Relaxed structures from a DFT study of the ligand transfer F* + SnCl4 → Cl* + SnFCl3, which hands Cl to a top Ga atom (originally bonded to 3 F and 2 O) on fluorinated β-Ga2O3(010), with 11.6 F per nm²

They can include metastable forms and reference structures, such as a clean host or a free molecule. Learned potentials proposed many of the starting structures, and made any amorphous part.

A slab (Cl4F32Ga48O56Sn), relaxed in r2SCAN+rVV10 with the first 48 atoms held:
141
Lattice="11.595 0 0 -2.9132 11.8541 0 0 0 27.5" pbc="T T F"
F 0.421 1.846 6.002
F 6.207 1.847 6.006
F 2.45 10.017 6.001
F 8.243 10.016 6
F 1.438 5.93 6.186
F 7.235 5.929 6.186
F 4.337 5.929 6.371
F 10.134 5.93 6.371
Ga 0.072 5.023 7.224
Ga 5.868 5.022 7.224
Ga 2.802 6.839 7.224
Ga 8.6 6.838 7.224
F 1.545 0.019 7.572
F 7.342 0.02 7.572
Ga 1.18 1.976 7.566
Ga 6.975 1.976 7.567
O 1.456 3.825 7.609
F 4.438 3.794 7.647
O 7.253 3.825 7.608
F 10.237 3.793 7.646
O 1.418 8.035 7.608
O 7.216 8.034 7.609
F -1.565 8.067 7.646
F 4.232 8.066 7.645
Ga 1.692 9.885 7.566
Ga 7.489 9.884 7.566
F 1.327 11.842 7.574
F 7.126 11.844 7.573
O 0.003 5.939 8.832
O 2.871 5.923 8.832
O 5.801 5.938 8.832
O 8.669 5.922 8.832
O 2.711 2.022 8.922
O 8.508 2.022 8.923
Ga 2.882 4.02 8.894
Ga 8.68 4.019 8.893
Ga -0.009 7.841 8.893
Ga 5.79 7.84 8.894
O 0.161 9.838 8.921
O 5.959 9.839 8.92
Ga 4.268 1.071 9.055
Ga 10.066 1.071 9.054
O 0.104 1.823 9.086
O 5.9 1.823 9.087
O 2.77 10.037 9.085
O 8.567 10.038 9.085
Ga -1.396 10.79 9.053
Ga 4.402 10.79 9.053
Ga -0.034 4.85 10.323
Ga 5.763 4.844 10.315
Ga 2.914 7.011 10.322
Ga 8.703 7.015 10.317
O 4.157 3.967 10.372
O 9.956 3.969 10.375
O -1.282 7.887 10.375
O 4.514 7.901 10.373
O 1.535 3.843 10.47
O 7.338 3.847 10.47
O 1.337 8.007 10.467
O 7.135 8.023 10.47
O 4.266 0.059 10.587
O 10.064 0.076 10.608
Ga 1.333 1.853 10.566
Ga 7.141 1.858 10.563
Ga 1.532 10.002 10.559
Ga 7.328 10.017 10.566
O -1.388 11.798 10.586
O 4.408 11.802 10.583
O 5.855 5.883 11.844
Ga 2.976 4.07 11.886
Ga 8.788 4.078 11.89
O 0.062 5.855 11.874
O 2.808 5.983 11.858
O 8.602 5.994 11.859
Ga -0.101 7.771 11.886
Ga 5.69 7.8 11.891
O 2.79 2.08 11.982
O 8.592 2.083 12.001
O 0.088 9.768 11.98
O 5.884 9.79 11.989
Ga 4.365 1.081 12.129
O 0.171 1.956 12.092
O 5.971 1.961 12.079
O 2.709 9.892 12.073
O 8.491 9.925 12.088
Ga -1.482 10.773 12.124
Ga 4.308 10.782 12.123
Ga 10.161 1.071 12.183
O 4.215 4.108 13.357
O 9.983 4.134 13.401
Ga 0.04 4.836 13.41
Ga 5.835 4.873 13.368
Ga 2.818 6.985 13.395
Ga 8.614 7.028 13.376
O -1.337 7.744 13.357
O 4.447 7.741 13.366
O 1.612 3.905 13.537
O 7.388 3.922 13.496
O 1.267 7.943 13.521
O 7.052 7.956 13.518
O 7.26 0.013 13.614
Ga 1.457 1.896 13.565
Ga 7.255 1.91 13.561
Ga 1.434 9.939 13.551
Ga 7.231 9.98 13.587
O -1.419 11.848 13.615
O 1.425 11.841 13.616
O 10.13 0.032 13.719
F -0.058 2.121 14.819
O 2.887 2.102 14.844
F 5.698 2.139 14.8
F 2.986 9.706 14.808
O 5.795 9.745 14.842
F 8.804 9.667 14.764
O 8.672 2.151 14.877
Ga 3.147 3.948 14.879
Ga 8.811 4.008 14.88
F 0.128 5.948 14.873
F 2.802 5.911 14.884
F 5.895 5.941 14.855
F 8.611 5.96 14.884
Ga -0.261 7.888 14.874
Ga 5.533 7.903 14.876
O 0.028 9.728 14.856
Ga 4.27 0.903 15.224
Ga -1.352 10.92 15.219
Ga 4.403 10.939 15.214
Ga 10.068 0.975 15.363
F -2.803 11.75 16.083
F 2.867 11.852 16.076
F 10.081 4.202 16.259
F 0.028 11.841 16.262
F 5.687 11.841 16.263
F 3.922 4.089 16.441
F -1.033 7.73 16.437
F 4.84 7.734 16.469
Cl 7.306 4.151 16.919
Cl 10.428 1.719 17.725
Sn 9.29 3.776 18.198
Cl -1.002 5.487 18.956
Cl 8.212 3.024 20.106

A slab (Cl4F32Ga48O56Sn), relaxed in r2SCAN+rVV10 with the first 48 atoms held:
141
Lattice="11.595 0 0 -2.9132 11.8541 0 0 0 27.5" pbc="T T F"
F 0.421 1.846 6.002
F 6.207 1.847 6.006
F 2.45 10.017 6.001
F 8.243 10.016 6
F 1.438 5.93 6.186
F 7.235 5.929 6.186
F 4.337 5.929 6.371
F 10.134 5.93 6.371
Ga 0.072 5.023 7.224
Ga 5.868 5.022 7.224
Ga 2.802 6.839 7.224
Ga 8.6 6.838 7.224
F 1.545 0.019 7.572
F 7.342 0.02 7.572
Ga 1.18 1.976 7.566
Ga 6.975 1.976 7.567
O 1.456 3.825 7.609
F 4.438 3.794 7.647
O 7.253 3.825 7.608
F 10.237 3.793 7.646
O 1.418 8.035 7.608
O 7.216 8.034 7.609
F -1.565 8.067 7.646
F 4.232 8.066 7.645
Ga 1.692 9.885 7.566
Ga 7.489 9.884 7.566
F 1.327 11.842 7.574
F 7.126 11.844 7.573
O 0.003 5.939 8.832
O 2.871 5.923 8.832
O 5.801 5.938 8.832
O 8.669 5.922 8.832
O 2.711 2.022 8.922
O 8.508 2.022 8.923
Ga 2.882 4.02 8.894
Ga 8.68 4.019 8.893
Ga -0.009 7.841 8.893
Ga 5.79 7.84 8.894
O 0.161 9.838 8.921
O 5.959 9.839 8.92
Ga 4.268 1.071 9.055
Ga 10.066 1.071 9.054
O 0.104 1.823 9.086
O 5.9 1.823 9.087
O 2.77 10.037 9.085
O 8.567 10.038 9.085
Ga -1.396 10.79 9.053
Ga 4.402 10.79 9.053
Ga 5.767 4.843 10.312
Ga -0.036 4.851 10.322
Ga 2.907 7.016 10.32
Ga 8.71 7.01 10.324
O 4.162 3.963 10.359
O 9.956 3.969 10.372
O -1.281 7.893 10.376
O 4.512 7.896 10.374
O 1.539 3.846 10.466
O 7.334 3.84 10.472
O 1.341 8.023 10.474
O 7.135 8.011 10.467
O 4.266 0.077 10.612
O 10.066 0.058 10.587
Ga 1.342 1.852 10.562
Ga 7.133 1.852 10.569
Ga 1.532 10.019 10.57
Ga 7.331 10.002 10.559
O -1.39 11.799 10.585
O 4.411 11.797 10.586
O 5.864 5.869 11.847
Ga 2.984 4.072 11.857
Ga 8.786 4.066 11.893
O 0.07 5.878 11.858
O 2.815 5.989 11.862
O 8.605 5.982 11.861
Ga -0.102 7.795 11.895
Ga 5.689 7.78 11.886
O 2.792 2.078 12.004
O 8.592 2.077 11.984
O 0.088 9.787 11.994
O 5.882 9.77 11.984
Ga 10.164 1.079 12.13
O 5.973 1.945 12.097
O 0.173 1.961 12.076
O 2.689 9.941 12.098
O 8.504 9.895 12.076
Ga -1.488 10.779 12.125
Ga 4.314 10.783 12.131
Ga 4.366 1.067 12.193
O 4.242 4.092 13.316
O 10.021 4.109 13.361
Ga 5.877 4.841 13.366
Ga 0.046 4.871 13.393
Ga 2.814 7.008 13.392
Ga 8.617 6.986 13.397
O -1.345 7.732 13.367
O 4.452 7.738 13.368
O 1.611 3.923 13.498
O 7.429 3.901 13.522
O 7.065 7.945 13.521
O 1.265 7.953 13.529
O 1.461 0.011 13.616
O 7.29 0.002 13.623
Ga 1.446 1.909 13.563
Ga 7.255 1.902 13.575
Ga 7.226 9.945 13.553
Ga 1.435 9.986 13.601
O 7.219 11.846 13.621
O 4.322 0.046 13.743
F -0.094 2.134 14.792
F 5.722 2.137 14.829
Ga 3.13 3.972 14.782
F 5.903 5.943 14.824
O -0.006 9.736 14.841
F 3.004 9.674 14.78
F 8.776 9.7 14.805
O 8.679 2.111 14.864
O 2.84 2.164 14.91
Ga 8.955 3.953 14.901
F 0.135 5.947 14.874
F 2.809 5.884 14.885
F 8.598 5.909 14.886
Ga -0.266 7.895 14.882
Ga 5.547 7.889 14.874
O 5.815 9.731 14.855
Ga 10.067 0.91 15.232
Ga -1.404 10.928 15.212
Ga 4.443 10.931 15.23
Ga 4.262 0.984 15.399
F 3.002 11.768 16.094
F 8.658 11.848 16.073
F 4.273 4.197 16.201
F 9.952 4.091 16.336
F -0.126 11.822 16.261
F 5.831 11.841 16.267
F -1.019 7.742 16.449
F 4.857 7.673 16.466
Cl 7.105 4.501 17.31
Cl 4.407 1.703 17.735
Sn 5.042 3.987 18.229
Cl 3.347 5.466 18.685
Cl 5.713 3.429 20.381
